Relaxed structures: P42/mnm MnF2(100) on R-3m Sr2NI(10-11)

4 cells of MnF2(100) on 2 of Sr2NI(10-11), with [012] along [1-210]; the film is strained by +1.8% and −3.6% in the plane and +1.0% along its normal. The learned potential PET-MAD placed the film on the substrate, for up to three pairs of terminations. DFT then relaxed up to 6 Å on each side of the interface, with the rest of the substrate held and the rest of the film rigid, and the same atoms of each slab alone.

The interface (64 F, 12 I, 32 Mn, 12 N and 24 Sr atoms), relaxed in r2SCAN+rVV10:
144
Lattice="8.0054 0 0 -2.0014 7.7979 0 0 0 56" pbc="T T F"
I 0.003 1.521 7.301
Sr 1.929 3.887 8.723
Sr 6.087 3.882 8.712
N 4.007 5.041 9.741
N -0.005 5.079 9.777
Sr 5.997 6.699 10.384
Sr 2.013 6.632 10.538
I 2.025 1.534 11.105
I 5.985 1.534 11.101
Sr 4.03 4.242 12.082
Sr -0.025 4.256 12.109
N 1.999 5.767 12.999
N 6.004 5.765 13.009
Sr 0 7.214 13.905
Sr 4.003 7.214 13.905
I 0 2.101 14.672
I 4.003 2.101 14.672
Sr 2.001 4.786 15.438
Sr 6.004 4.786 15.438
N 0 6.257 16.386
N 4.003 6.257 16.386
Sr 2.001 7.728 17.334
Sr 6.004 7.728 17.334
I 2.001 2.615 18.1
I 6.004 2.615 18.1
Sr 0 5.299 18.866
Sr 4.003 5.299 18.866
N 2.001 6.771 19.814
N 6.004 6.771 19.814
Sr 2.001 0.444 20.762
Sr 6.004 0.444 20.762
I 0 3.128 21.528
I 4.003 3.128 21.528
Sr 2.001 5.813 22.294
Sr 6.004 5.813 22.294
N 0.013 7.253 23.188
N 4.01 7.257 23.182
Sr 0.009 0.991 24.091
Sr 4.037 0.994 24.116
I 2.047 3.657 25.116
I 6.022 3.637 25.307
Sr 0.019 6.337 25.666
Sr 4.018 6.362 25.669
N 0.032 0.1 26.36
N 4.052 0.131 26.415
Sr 2.003 1.218 27.447
Sr 6.091 1.158 27.62
I 0.576 4.204 28.865
F 3.418 5.864 29.216
F 0.293 7.565 29.431
F 5.16 2.987 29.583
F 7.598 1.06 29.763
Mn 1.83 6.517 30.389
Mn 4.365 4.676 30.505
Mn 6.923 2.811 30.683
Mn 1.336 0.774 30.871
F 3.284 0.469 31.633
F 6.126 4.524 31.617
F 3.569 6.321 31.695
F 0.689 2.455 31.816
F 3.416 3.45 31.922
F 0.923 5.467 32.03
F 5.988 1.562 32.113
F -1.598 7.317 32.136
Mn 4.127 1.767 33.043
Mn 1.67 3.776 33.07
Mn -0.885 5.619 33.12
Mn 4.54 7.561 33.081
F 4.763 0.064 34.111
F 2.305 1.998 34.061
F -0.184 3.922 34.086
F 5.277 5.865 34.088
F 5.035 2.963 34.514
F 2.543 4.912 34.538
F 7.517 0.968 34.552
F 0.022 6.835 34.556
Mn 1.372 0.786 35.535
Mn 6.875 2.735 35.535
Mn 4.374 4.685 35.535
Mn 1.872 6.634 35.535
F 3.211 0.576 36.493
F 0.709 2.525 36.493
F 6.213 4.474 36.493
F 3.711 6.424 36.493
F 5.963 1.55 37.019
F 3.461 3.5 37.019
F 0.959 5.449 37.019
F -1.542 7.399 37.019
Mn 4.123 1.761 37.977
Mn 1.622 3.71 37.977
Mn -0.88 5.659 37.977
Mn 4.624 7.609 37.977
F 4.786 0.021 38.934
F 2.284 1.971 38.934
F -0.218 3.92 38.934
F 5.286 5.87 38.934
F 7.538 0.996 39.461
F 5.036 2.946 39.461
F 2.534 4.895 39.461
F 0.033 6.845 39.461
Mn 1.372 0.786 40.419
Mn 6.875 2.735 40.419
Mn 4.374 4.685 40.419
Mn 1.872 6.634 40.419
F 3.211 0.576 41.377
F 0.709 2.525 41.377
F 6.213 4.474 41.377
F 3.711 6.424 41.377
F 5.963 1.55 41.903
F 3.461 3.5 41.903
F 0.959 5.449 41.903
F -1.542 7.399 41.903
Mn 4.123 1.761 42.861
Mn 1.622 3.71 42.861
Mn -0.88 5.659 42.861
Mn 4.624 7.609 42.861
F 4.786 0.021 43.819
F 2.284 1.971 43.819
F -0.218 3.92 43.819
F 5.286 5.87 43.819
F 7.538 0.996 44.345
F 5.036 2.946 44.345
F 2.534 4.895 44.345
F 0.033 6.845 44.345
Mn 1.372 0.786 45.303
Mn 6.875 2.735 45.303
Mn 4.374 4.685 45.303
Mn 1.872 6.634 45.303
F 3.211 0.576 46.261
F 0.709 2.525 46.261
F 6.213 4.474 46.261
F 3.711 6.424 46.261
F 5.963 1.55 46.787
F 3.461 3.5 46.787
F 0.959 5.449 46.787
F -1.542 7.399 46.787
Mn 4.123 1.761 47.745
Mn 1.622 3.71 47.745
Mn -0.88 5.659 47.745
Mn 4.624 7.609 47.745
F 4.786 0.021 48.703
F 2.284 1.971 48.703
F -0.218 3.92 48.703
F 5.286 5.87 48.703

The slab of R-3m Sr2NI(10-11) alone (12 I, 12 N and 24 Sr atoms), relaxed in r2SCAN+rVV10:
48
Lattice="8.0054 0 0 -2.0014 7.7979 0 0 0 35.84" pbc="T T F"
I 0.003 1.521 7.096
Sr 1.929 3.887 8.518
Sr 6.087 3.882 8.507
N 4.007 5.041 9.536
N -0.005 5.079 9.572
Sr 5.997 6.699 10.179
Sr 2.013 6.632 10.333
I 2.025 1.534 10.9
I 5.985 1.534 10.896
Sr 4.03 4.242 11.877
Sr -0.025 4.256 11.904
N 1.999 5.767 12.794
N 6.004 5.765 12.804
Sr 0 7.214 13.7
Sr 4.003 7.214 13.7
I 0 2.101 14.467
I 4.003 2.101 14.467
Sr 2.001 4.786 15.233
Sr 6.004 4.786 15.233
N 0 6.257 16.181
N 4.003 6.257 16.181
Sr 2.001 7.728 17.129
Sr 6.004 7.728 17.129
I 2.001 2.615 17.895
I 6.004 2.615 17.895
Sr 0 5.299 18.661
Sr 4.003 5.299 18.661
N 2.001 6.771 19.609
N 6.004 6.771 19.609
Sr 2.001 0.444 20.557
Sr 6.004 0.444 20.557
I 0 3.128 21.323
I 4.003 3.128 21.323
Sr 2.001 5.813 22.089
Sr 6.004 5.813 22.089
N 0.001 7.258 22.989
N 4.003 7.261 22.989
Sr 0.017 0.985 23.882
Sr 3.984 0.999 23.91
I 2.018 3.674 24.946
I 5.986 3.677 24.939
Sr 3.995 6.388 25.433
Sr 0.007 6.344 25.531
N 0.002 0.128 26.187
N 4 0.172 26.225
Sr 1.921 1.288 27.295
Sr 6.079 1.291 27.282
I -0.003 3.597 28.774

The strained slab of P42/mnm MnF2(100) alone (64 F and 32 Mn atoms), relaxed in r2SCAN+rVV10:
96
Lattice="8.0054 0 0 -2.0014 7.7979 0 0 0 33.6" pbc="T T F"
F -0.293 1.185 7.278
F 5.211 3.134 7.278
F 2.709 5.084 7.278
F 0.207 7.033 7.278
Mn 1.41 0.792 8.233
Mn 6.914 2.741 8.233
Mn 4.412 4.691 8.233
Mn 1.911 6.64 8.233
F 3.336 0.687 9.147
F 0.834 2.637 9.147
F 6.338 4.586 9.147
F 3.836 6.536 9.147
F 6.067 1.629 9.755
F 3.566 3.579 9.755
F 1.064 5.528 9.755
F -1.438 7.477 9.755
Mn 4.196 1.805 10.689
Mn 1.694 3.754 10.689
Mn -0.807 5.704 10.689
Mn 4.696 7.653 10.689
F 4.844 0.054 11.65
F 2.342 2.003 11.65
F -0.16 3.953 11.65
F 5.344 5.902 11.65
F 7.597 1.032 12.172
F 5.095 2.981 12.172
F 2.593 4.931 12.172
F 0.092 6.88 12.172
Mn 1.456 0.847 13.137
Mn 6.959 2.797 13.137
Mn 4.458 4.746 13.137
Mn 1.956 6.696 13.137
F 3.295 0.637 14.095
F 0.793 2.586 14.095
F 6.297 4.536 14.095
F 3.795 6.486 14.095
F 6.047 1.612 14.621
F 3.545 3.561 14.621
F 1.043 5.511 14.621
F -1.458 7.46 14.621
Mn 4.207 1.822 15.579
Mn 1.706 3.772 15.579
Mn -0.796 5.721 15.579
Mn 4.708 7.67 15.579
F 4.87 0.083 16.537
F 2.368 2.032 16.537
F -0.134 3.982 16.537
F 5.37 5.931 16.537
F 7.622 1.058 17.063
F 5.12 3.007 17.063
F 2.618 4.957 17.063
F 0.117 6.906 17.063
Mn 1.456 0.847 18.021
Mn 6.959 2.797 18.021
Mn 4.458 4.746 18.021
Mn 1.956 6.696 18.021
F 3.295 0.637 18.979
F 0.793 2.586 18.979
F 6.297 4.536 18.979
F 3.795 6.486 18.979
F 6.047 1.612 19.505
F 3.545 3.561 19.505
F 1.043 5.511 19.505
F -1.458 7.46 19.505
Mn 4.207 1.822 20.463
Mn 1.706 3.772 20.463
Mn -0.796 5.721 20.463
Mn 4.708 7.67 20.463
F 4.87 0.083 21.421
F 2.368 2.032 21.421
F -0.134 3.982 21.421
F 5.37 5.931 21.421
F 7.622 1.058 21.947
F 5.12 3.007 21.947
F 2.618 4.957 21.947
F 0.117 6.906 21.947
Mn 1.456 0.847 22.905
Mn 6.959 2.797 22.905
Mn 4.458 4.746 22.905
Mn 1.956 6.696 22.905
F 3.295 0.637 23.863
F 0.793 2.586 23.863
F 6.297 4.536 23.863
F 3.795 6.486 23.863
F 6.047 1.612 24.389
F 3.545 3.561 24.389
F 1.043 5.511 24.389
F -1.458 7.46 24.389
Mn 4.207 1.822 25.347
Mn 1.706 3.772 25.347
Mn -0.796 5.721 25.347
Mn 4.708 7.67 25.347
F 4.87 0.083 26.305
F 2.368 2.032 26.305
F -0.134 3.982 26.305
F 5.37 5.931 26.305
